Relaxed structures: P4/nmm BiOCl(001) on P21/m ZrS3(001)

6 cells of BiOCl(001) on 5 of ZrS3(001), with [120] along [120]; the film is strained by +4.5% and −1.5% in the plane and −1.6% along its normal. The learned potential PET-MAD placed the film on the substrate, for up to three pairs of terminations. DFT then relaxed up to 6 Å on each side of the interface, with the rest of the substrate held and the rest of the film rigid, and the same atoms of each slab alone.

The interface (36 Bi, 36 Cl, 36 O, 90 S and 30 Zr atoms), relaxed in r2SCAN+rVV10:
228
Lattice="-7.2734 5.1429 0 -3.6367 -10.2858 0 0 0 60.48" pbc="T T F"
S -6.37 -8.307 6.947
S -10 -5.229 6.94
S -6.364 -5.229 6.94
S -2.727 -5.229 6.94
S -10.007 -3.164 6.947
S -6.37 -3.164 6.947
S -2.734 -3.164 6.947
S -6.364 -0.086 6.94
S -2.727 -0.086 6.94
S -6.37 1.978 6.947
Zr -4.548 -9.339 8.515
Zr -8.184 -4.196 8.515
Zr -4.548 -4.196 8.515
Zr -8.184 0.947 8.515
Zr -4.548 0.947 8.515
S -8.183 -6.767 9.428
S -4.546 -6.767 9.428
S -8.183 -1.624 9.428
S -4.546 -1.624 9.428
S -0.909 -1.624 9.428
S -10.002 -4.201 10.38
S -6.365 -4.201 10.38
S -2.728 -4.201 10.38
S -6.365 0.942 10.38
S -2.728 0.942 10.38
Zr -6.364 -6.771 11.291
Zr -2.728 -6.771 11.291
Zr -6.364 -1.628 11.291
Zr -2.728 -1.628 11.291
Zr -6.364 3.515 11.291
S -4.546 -7.812 12.851
S -8.183 -5.748 12.871
S -4.546 -5.748 12.871
S -8.183 -2.669 12.851
S -4.546 -2.669 12.851
S -8.183 -0.605 12.871
S -4.546 -0.605 12.871
S -0.909 -0.605 12.871
S -8.183 2.474 12.851
S -4.546 2.474 12.851
S -6.364 -7.137 15.91
S -2.728 -7.137 15.91
S -10.001 -4.057 15.89
S -6.364 -4.057 15.89
S -2.728 -4.057 15.89
S -6.364 -1.994 15.91
S -2.728 -1.994 15.91
S -6.364 1.086 15.89
S -2.728 1.086 15.89
S -6.364 3.149 15.91
Zr -4.546 -8.178 17.47
Zr -8.183 -3.035 17.47
Zr -4.546 -3.035 17.47
Zr -8.183 2.108 17.47
Zr -4.546 2.108 17.47
S -8.183 -5.605 18.367
S -4.546 -5.605 18.367
S -8.183 -0.462 18.367
S -4.546 -0.462 18.367
S -0.909 -0.462 18.367
S -6.364 -8.178 19.34
S -10.001 -3.035 19.34
S -6.364 -3.035 19.34
S -2.728 -3.035 19.34
S -6.364 2.108 19.34
Zr -10.001 -5.605 20.237
Zr -6.364 -5.605 20.237
Zr -2.728 -5.605 20.237
Zr -6.364 -0.462 20.237
Zr -2.727 -0.462 20.237
S -8.183 -6.646 21.797
S -4.546 -6.646 21.797
S -8.183 -4.583 21.817
S -4.546 -4.583 21.817
S -8.183 -1.503 21.797
S -4.546 -1.503 21.797
S -0.909 -1.503 21.797
S -8.183 0.56 21.817
S -4.546 0.56 21.817
S -0.909 0.56 21.817
S -6.364 -8.034 24.837
S -10.001 -2.892 24.837
S -6.364 -2.891 24.837
S -2.728 -2.891 24.837
S -6.364 2.251 24.837
S -6.364 -5.971 24.857
S -2.728 -5.971 24.857
S -6.364 -0.828 24.857
S -2.728 -0.828 24.857
S -6.364 4.315 24.857
Zr -8.183 -7.012 26.416
Zr -4.546 -7.012 26.416
Zr -8.183 -1.869 26.416
Zr -4.546 -1.869 26.416
Zr -0.909 -1.869 26.416
S -4.552 -9.583 27.317
S -8.186 -4.434 27.302
S -4.541 -4.445 27.302
S -8.176 0.705 27.317
S -4.546 0.703 27.326
S -6.36 -7.013 28.284
S -2.728 -7.012 28.287
S -6.367 -1.868 28.284
S -2.723 -1.866 28.287
S -6.368 3.271 28.287
Zr -9.999 -4.432 29.175
Zr -6.364 -4.44 29.164
Zr -2.728 -4.448 29.176
Zr -6.365 0.694 29.196
Zr -2.727 0.711 29.196
S -4.536 -8.528 30.747
S -8.181 -5.512 30.668
S -4.545 -3.364 30.663
S -8.191 -0.358 30.74
S -4.56 -5.429 30.8
S -8.167 -3.447 30.796
S -4.528 -0.33 30.783
S -0.899 -0.313 30.759
S -8.191 1.713 30.77
S -4.563 1.741 30.774
Cl -2.764 -6.956 33.915
Cl -6.408 -0.085 33.926
Cl -2.76 1.603 33.927
Cl -8.229 -5.238 33.988
Cl -4.59 -3.529 33.985
Cl -0.953 -1.813 33.971
Bi -3.691 -9.523 35.274
Bi -5.499 -6.1 35.276
Bi -1.864 -4.386 35.275
Bi -7.331 -2.667 35.274
Bi -3.685 -0.95 35.276
Bi -5.508 2.469 35.276
O -4.591 -7.811 36.523
O -7.315 -6.96 36.489
O -3.681 -5.246 36.49
O -6.411 -4.384 36.521
O -9.139 -3.52 36.491
O -2.773 -2.67 36.523
O -5.505 -1.806 36.49
O -8.23 -0.954 36.522
O -1.866 -0.094 36.492
O -4.592 0.76 36.523
O -7.317 1.613 36.491
O -6.412 4.189 36.523
Bi -2.776 -6.954 37.74
Bi -8.23 -5.241 37.729
Bi -4.595 -3.525 37.728
Bi -0.957 -1.812 37.733
Bi -6.412 -0.1 37.738
Bi -2.777 1.618 37.738
Cl -3.682 -9.527 39.051
Cl -5.5 -6.098 39.051
Cl -1.863 -4.384 39.051
Cl -7.318 -2.67 39.051
Cl -3.682 -0.955 39.051
Cl -5.5 2.473 39.051
Cl -2.769 -6.945 41.184
Cl -8.224 -5.231 41.184
Cl -4.588 -3.517 41.184
Cl -0.951 -1.802 41.184
Cl -6.406 -0.088 41.184
Cl -2.769 1.626 41.184
Bi -3.683 -9.522 42.497
Bi -5.501 -6.093 42.497
Bi -1.865 -4.379 42.497
Bi -7.32 -2.664 42.497
Bi -3.683 -0.95 42.497
Bi -5.501 2.478 42.497
O -4.591 -7.808 43.75
O -7.319 -6.951 43.72
O -3.682 -5.236 43.72
O -6.41 -4.379 43.75
O -9.137 -3.522 43.72
O -2.773 -2.665 43.75
O -5.5 -1.808 43.72
O -8.228 -0.951 43.75
O -1.864 -0.094 43.72
O -4.591 0.764 43.75
O -7.319 1.621 43.72
O -6.41 4.192 43.75
Bi -2.77 -6.95 44.973
Bi -8.226 -5.236 44.973
Bi -4.589 -3.521 44.973
Bi -0.952 -1.807 44.973
Bi -6.407 -0.093 44.973
Bi -2.77 1.621 44.973
Cl -3.682 -9.527 46.287
Cl -5.5 -6.098 46.287
Cl -1.863 -4.384 46.287
Cl -7.318 -2.67 46.287
Cl -3.682 -0.955 46.287
Cl -5.5 2.473 46.287
Cl -2.769 -6.945 48.419
Cl -8.224 -5.231 48.419
Cl -4.588 -3.517 48.419
Cl -0.951 -1.802 48.419
Cl -6.406 -0.088 48.419
Cl -2.769 1.626 48.419
Bi -3.695 -9.515 49.74
Bi -5.513 -6.086 49.74
Bi -1.876 -4.372 49.74
Bi -7.331 -2.658 49.74
Bi -3.695 -0.943 49.74
Bi -5.513 2.485 49.74
O -4.597 -7.801 50.984
O -7.323 -6.944 50.953
O -3.686 -5.23 50.953
O -6.415 -4.373 50.984
O -9.141 -3.516 50.953
O -2.778 -2.659 50.984
O -5.504 -1.802 50.953
O -8.233 -0.944 50.984
O -1.868 -0.087 50.953
O -4.597 0.77 50.984
O -7.323 1.627 50.953
O -6.415 4.199 50.984
Bi -2.781 -6.946 52.2
Bi -8.236 -5.232 52.2
Bi -4.6 -3.517 52.2
Bi -0.963 -1.803 52.2
Bi -6.418 -0.089 52.2
Bi -2.781 1.625 52.2
Cl -3.684 -9.517 53.556
Cl -5.502 -6.088 53.556
Cl -1.865 -4.374 53.556
Cl -7.32 -2.66 53.556
Cl -3.684 -0.945 53.556
Cl -5.502 2.483 53.556

The strained slab of P4/nmm BiOCl(001) alone (36 Bi, 36 Cl and 36 O atoms), relaxed in r2SCAN+rVV10:
108
Lattice="-7.2734 5.1429 0 -3.6367 -10.2858 0 0 0 33.6" pbc="T T F"
Cl -2.764 -6.951 6.98
Cl -8.219 -5.237 6.98
Cl -4.582 -3.523 6.98
Cl -0.945 -1.809 6.98
Cl -6.4 -0.094 6.98
Cl -2.764 1.62 6.98
Bi -3.685 -9.526 8.335
Bi -5.503 -6.097 8.335
Bi -1.867 -4.383 8.335
Bi -7.322 -2.669 8.335
Bi -3.685 -0.954 8.335
Bi -5.503 2.474 8.335
O -4.589 -7.81 9.583
O -7.317 -6.953 9.551
O -3.68 -5.238 9.551
O -6.408 -4.382 9.583
O -9.135 -3.524 9.551
O -2.771 -2.668 9.583
O -5.498 -1.81 9.551
O -8.226 -0.953 9.583
O -1.862 -0.096 9.551
O -4.589 0.761 9.583
O -7.317 1.619 9.551
O -6.408 4.19 9.583
Bi -2.774 -6.952 10.794
Bi -8.229 -5.237 10.794
Bi -4.593 -3.523 10.794
Bi -0.956 -1.809 10.794
Bi -6.411 -0.094 10.794
Bi -2.774 1.62 10.794
Cl -3.674 -9.526 12.115
Cl -5.492 -6.097 12.115
Cl -1.856 -4.383 12.115
Cl -7.311 -2.668 12.115
Cl -3.674 -0.954 12.115
Cl -5.492 2.474 12.115
Cl -2.762 -6.944 14.248
Cl -8.217 -5.23 14.248
Cl -4.58 -3.515 14.248
Cl -0.943 -1.801 14.248
Cl -6.398 -0.087 14.248
Cl -2.762 1.627 14.248
Bi -3.675 -9.521 15.561
Bi -5.494 -6.092 15.561
Bi -1.857 -4.378 15.561
Bi -7.312 -2.663 15.561
Bi -3.675 -0.949 15.561
Bi -5.494 2.479 15.561
O -4.584 -7.807 16.814
O -7.311 -6.95 16.784
O -3.674 -5.236 16.784
O -6.402 -4.378 16.814
O -9.129 -3.521 16.784
O -2.765 -2.664 16.814
O -5.493 -1.807 16.784
O -8.22 -0.95 16.814
O -1.856 -0.093 16.784
O -4.584 0.764 16.814
O -7.311 1.622 16.784
O -6.402 4.193 16.814
Bi -2.763 -6.949 18.037
Bi -8.218 -5.235 18.037
Bi -4.581 -3.52 18.037
Bi -0.945 -1.806 18.037
Bi -6.4 -0.092 18.037
Bi -2.763 1.623 18.037
Cl -3.674 -9.526 19.351
Cl -5.492 -6.097 19.351
Cl -1.856 -4.383 19.351
Cl -7.311 -2.668 19.351
Cl -3.674 -0.954 19.351
Cl -5.492 2.474 19.351
Cl -2.762 -6.944 21.483
Cl -8.217 -5.23 21.483
Cl -4.58 -3.515 21.483
Cl -0.943 -1.801 21.483
Cl -6.398 -0.087 21.483
Cl -2.762 1.627 21.483
Bi -3.687 -9.514 22.804
Bi -5.505 -6.085 22.804
Bi -1.869 -4.371 22.804
Bi -7.324 -2.657 22.804
Bi -3.687 -0.943 22.804
Bi -5.505 2.486 22.804
O -4.589 -7.8 24.048
O -7.315 -6.944 24.017
O -3.678 -5.229 24.017
O -6.408 -4.372 24.048
O -9.133 -3.515 24.017
O -2.771 -2.657 24.048
O -5.497 -1.801 24.017
O -8.226 -0.943 24.048
O -1.86 -0.086 24.017
O -4.589 0.771 24.048
O -7.315 1.628 24.017
O -6.407 4.2 24.048
Bi -2.774 -6.945 25.264
Bi -8.229 -5.231 25.264
Bi -4.592 -3.517 25.264
Bi -0.955 -1.802 25.264
Bi -6.41 -0.088 25.264
Bi -2.774 1.626 25.264
Cl -3.676 -9.516 26.62
Cl -5.495 -6.087 26.62
Cl -1.858 -4.373 26.62
Cl -7.313 -2.659 26.62
Cl -3.676 -0.944 26.62
Cl -5.495 2.484 26.62
